Relaxed structures: P4/mbm Ta3B2(111) on P63/mmc Sr(10-10)

3 cells of Ta3B2(111) on 5 of Sr(10-10), with [11-2] along [2-423]; the film is strained by +4.7% and +1.6% in the plane and −1.1% along its normal. The learned potential PET-MAD placed the film on the substrate, for up to three pairs of terminations. DFT then relaxed up to 6 Å on each side of the interface, with the rest of the substrate held and the rest of the film rigid, and the same atoms of each slab alone.

The strained slab of P4/mbm Ta3B2(111) alone (60 B and 90 Ta atoms), relaxed in r2SCAN+rVV10:
150
Lattice="-8.5509 7.1022 0 -12.8263 -7.1022 0 0 0 25.6" pbc="T T F"
Ta -14.502 -0.726 6.751
Ta -7.376 -0.726 6.751
Ta -8.801 6.377 6.751
B -12.724 -2.197 6.9
B -5.598 -2.197 6.9
B -7.023 4.905 6.9
Ta -14.881 -3.352 7.441
Ta -7.755 -3.352 7.441
Ta -19.168 0.184 7.435
Ta -12.043 0.184 7.435
Ta -4.917 0.184 7.435
Ta -9.18 3.75 7.441
Ta -12.317 -4.546 7.561
Ta -17.493 -2.125 7.571
Ta -10.367 -2.125 7.571
Ta -13.743 2.556 7.561
Ta -6.617 2.556 7.561
Ta -11.792 4.977 7.571
B -9.97 -4.468 8.161
B -11.395 2.634 8.161
B -4.269 2.634 8.161
Ta -16.564 0.993 8.438
Ta -9.438 0.993 8.438
Ta -2.312 0.993 8.438
B -12.747 -6.764 8.768
B -15.459 -1.25 8.775
B -8.333 -1.25 8.775
B -14.172 0.338 8.768
B -7.047 0.338 8.768
B -9.758 5.853 8.775
Ta -13.097 -1.886 9.232
Ta -5.971 -1.886 9.232
Ta -7.396 5.216 9.232
B -11.156 -3.503 9.361
B -12.581 3.599 9.361
B -5.455 3.599 9.361
Ta -10.78 -5.891 10.056
Ta -13.344 -4.644 10.06
Ta -15.898 -3.395 10.061
Ta -8.773 -3.395 10.061
Ta -17.615 -1.086 10.064
Ta -10.489 -1.086 10.064
Ta -3.363 -1.086 10.064
Ta -12.205 1.212 10.056
Ta -5.079 1.212 10.056
Ta -14.769 2.458 10.06
Ta -7.644 2.458 10.06
Ta -10.198 3.707 10.061
B -16.969 1.336 10.794
B -9.843 1.336 10.794
B -2.718 1.336 10.794
Ta -15.014 -0.296 10.988
Ta -7.888 -0.296 10.988
Ta -0.762 -0.296 10.988
B -13.92 -2.517 11.386
B -6.795 -2.517 11.386
B -19.779 -0.945 11.381
B -12.653 -0.945 11.381
B -5.528 -0.945 11.381
B -8.22 4.585 11.386
Ta -11.548 -3.174 11.75
Ta -12.973 3.928 11.75
Ta -5.847 3.928 11.75
B -9.599 -4.798 11.929
B -11.024 2.304 11.929
B -3.899 2.304 11.929
Ta -11.793 -5.929 12.649
Ta -17.789 -0.077 12.649
Ta -10.663 -0.077 12.649
Ta -3.537 -0.077 12.649
Ta -13.218 1.173 12.649
Ta -6.092 1.173 12.649
Ta -14.35 -4.679 12.651
Ta -16.072 -2.379 12.65
Ta -8.946 -2.379 12.65
Ta -15.775 2.424 12.651
Ta -8.649 2.424 12.651
Ta -10.371 4.723 12.65
B -15.42 0.046 13.383
B -8.294 0.046 13.383
B -1.168 0.046 13.383
Ta -13.471 -1.578 13.572
Ta -6.346 -1.578 13.572
Ta -7.771 5.525 13.572
B -12.351 -3.779 13.947
B -18.246 -2.262 13.944
B -11.121 -2.262 13.944
B -13.776 3.323 13.947
B -6.65 3.323 13.947
B -12.546 4.84 13.944
Ta -9.999 -4.462 14.318
Ta -11.424 2.64 14.318
Ta -4.298 2.64 14.318
B -16.587 1 14.475
B -9.461 1 14.475
B -2.336 1 14.475
Ta -12.801 -5.961 15.26
Ta -14.518 -3.659 15.261
Ta -7.392 -3.659 15.261
Ta -16.247 -1.37 15.259
Ta -9.121 -1.37 15.259
Ta -18.802 -0.12 15.262
Ta -11.676 -0.12 15.262
Ta -4.55 -0.12 15.262
Ta -14.226 1.141 15.26
Ta -7.101 1.141 15.26
Ta -8.817 3.444 15.261
Ta -10.546 5.732 15.259
B -13.866 -1.248 15.996
B -6.74 -1.248 15.996
B -8.165 5.854 15.996
Ta -11.918 -2.868 16.122
Ta -13.343 4.234 16.122
Ta -6.217 4.234 16.122
B -10.834 -5.073 16.535
B -16.693 -3.513 16.528
B -9.567 -3.513 16.528
B -12.259 2.029 16.535
B -5.133 2.029 16.535
B -10.992 3.589 16.528
Ta -16.95 1.31 16.783
Ta -9.824 1.31 16.783
Ta -2.699 1.31 16.783
B -15.003 -0.323 17.117
B -7.878 -0.323 17.117
B -0.752 -0.323 17.117
Ta -14.726 -2.737 17.847
Ta -7.6 -2.737 17.847
Ta -19.743 -0.103 17.849
Ta -12.617 -0.103 17.849
Ta -5.492 -0.103 17.849
Ta -9.025 4.365 17.847
Ta -13.056 -4.951 17.955
Ta -17.26 -1.312 17.965
Ta -10.134 -1.312 17.965
Ta -3.008 -1.312 17.965
Ta -14.481 2.152 17.955
Ta -7.355 2.152 17.955
B -12.232 -2.591 18.408
B -5.107 -2.591 18.408
B -6.532 4.512 18.408
Ta -10.38 -4.136 18.597
Ta -11.805 2.967 18.597
Ta -4.679 2.967 18.597
B -15.341 -4.809 18.854
B -17.85 0.953 18.861
B -10.724 0.953 18.861
B -3.599 0.953 18.861
B -16.766 2.293 18.854
B -9.64 2.293 18.854
